Relaxed surfaces of Ta3FO7 (Cmmm)

Miller indices refer to the conventional cell with roughly a = 20.5 Å, b = 3.8 Å, c = 3.9 Å. A slab's termination, or an adsorbate's site, needn't be the most stable one. Unless it was free, the lattice is the bulk crystal's, which may come from another functional.

A (310) slab (8 F, 56 O and 24 Ta atoms), relaxed in r2SCAN with the first 36 atoms held:
88
Lattice="7.8303 0 0 0 11.8637 0 0 0 28.3335" pbc="T T F"
O 0 11.684 11.746
O 3.915 11.684 11.746
Ta 0 4.788 12.309
O 1.958 4.779 12.304
Ta 3.915 4.788 12.309
O 5.873 4.779 12.304
O 0 9.064 12.488
O 3.915 9.064 12.488
Ta 0 1.477 12.666
O 1.958 1.485 12.671
Ta 3.915 1.477 12.666
O 5.873 1.485 12.671
O 0 6.444 13.229
O 3.915 6.444 13.229
O 0 3.395 13.733
O 3.915 3.395 13.733
Ta 0 8.131 14.167
F 1.958 8.131 14.167
Ta 3.915 8.131 14.167
F 5.873 8.131 14.167
O 0 1.003 14.601
O 3.915 1.003 14.601
O 0 9.817 15.104
O 3.915 9.817 15.104
Ta 0 2.921 15.667
O 1.958 2.913 15.662
Ta 3.915 2.921 15.667
O 5.873 2.913 15.662
O 0 7.198 15.846
O 3.915 7.198 15.846
Ta 0 11.474 16.025
O 1.958 11.482 16.029
Ta 3.915 11.474 16.025
O 5.873 11.482 16.029
O 0 4.578 16.588
O 3.915 4.578 16.588
F 1.994 11.646 6.671
O 3.911 4.815 7.985
O 7.79 4.831 7.999
Ta 1.984 0.296 8.438
O 0.607 1.688 8.508
O 5.855 6.759 8.512
O 3.339 1.698 8.554
O 1.943 6.783 8.604
Ta 0.052 6.535 8.923
Ta 3.998 6.516 8.916
O 5.857 3.178 9.2
Ta 0.148 3.365 9.258
Ta 3.978 3.351 9.257
O 0.691 11.013 9.287
O 3.264 10.996 9.276
O 1.953 3.711 9.498
O 7.715 8.352 9.744
O 3.989 8.325 9.771
O 4.028 5.435 10.422
O 7.806 5.497 10.448
F 5.873 10.224 10.488
Ta 0.027 9.959 10.768
Ta 3.897 9.95 10.771
F 1.959 9.638 11.082
O 3.924 2.93 11.231
O 7.806 2.933 11.222
O 0.009 1.467 17.103
O 3.891 1.465 17.111
F 5.874 6.624 17.252
Ta 3.942 6.303 17.566
Ta 7.812 6.311 17.563
F 1.958 6.038 17.846
O 0.112 10.827 17.912
O 3.891 10.764 17.886
O 0.073 7.937 18.562
O 3.8 7.909 18.59
O 5.869 0.687 18.835
O 4.607 5.249 19.046
Ta 0.063 1.047 19.077
Ta 4.064 1.033 19.075
O 1.942 1.22 19.133
O 7.179 5.265 19.058
Ta 0.083 9.745 19.418
Ta 3.967 9.727 19.41
O 5.858 9.478 19.729
O 4.522 2.71 19.825
O 7.255 2.7 19.78
O 1.94 9.502 19.821
Ta 5.899 4.101 19.896
O 3.875 11.431 20.334
O 7.826 11.446 20.349
F 5.909 4.615 21.662

A (310) slab (4 F, 28 O and 12 Ta atoms), relaxed in r2SCAN with the first 21 atoms held:
44
Lattice="3.9151 0 0 0 11.8637 0 0 0 29.5785" pbc="T T F"
O 0 1.529 12.053
Ta 0 6.264 12.488
F 1.958 6.264 12.488
O 0 11 12.922
O 0 7.951 13.425
O 1.958 1.046 13.983
Ta 0 1.055 13.988
O 0 5.331 14.167
Ta 0 9.608 14.346
O 1.958 9.616 14.35
O 0 2.711 14.909
O 0 11.526 15.412
Ta 0 4.398 15.846
F 1.958 4.398 15.846
O 0 9.133 16.28
O 0 6.084 16.783
O 1.958 11.043 17.342
Ta 0 11.052 17.346
O 0 3.465 17.525
Ta 0 7.741 17.704
O 1.958 7.749 17.709
O 0 7.718 7.684
Ta 0 8.268 9.31
O 0 1.161 9.634
F 1.958 8.305 9.644
O 0 10.133 9.608
O 1.958 3.051 10.334
Ta 0 2.822 10.673
O 0 6.956 10.718
Ta 0 11.569 10.856
O 1.958 11.472 11.01
O 0 4.468 11.673
O 0 0.728 18.521
O 0 9.607 18.714
Ta 0 2.557 19.114
F 1.958 2.328 19.269
O 0 6.779 19.433
O 0 3.767 20.448
O 1.958 8.975 20.586
Ta 0 9.27 20.787
Ta 0 5.979 21.087
O 1.958 5.596 21.309
O 0 10.807 21.564
O 0 7.553 21.984

A (100) slab (2 F, 14 O and 6 Ta atoms), relaxed in r2SCAN with the first 14 atoms held:
22
Lattice="3.8422 0 0 0 3.9151 0 0 0 33.9703" pbc="T T F"
O 0 0 11.8
Ta 1.921 0 11.8
F 1.921 1.958 11.8
O 1.921 0 13.73
Ta 1.921 0 15.625
O 1.921 1.958 15.635
O 0 0 16.151
O 1.921 0 17.82
Ta 0 0 18.345
O 0 1.958 18.336
O 0 0 20.241
Ta 0 0 22.17
O 1.921 0 22.17
F 0 1.958 22.17
O 0 0 7.576
O 1.921 1.958 7.741
Ta 1.921 0 8
O 1.921 0 9.873
O 0 0 24.098
Ta 0 0 25.971
O 0 1.958 26.229
O 1.921 0 26.394
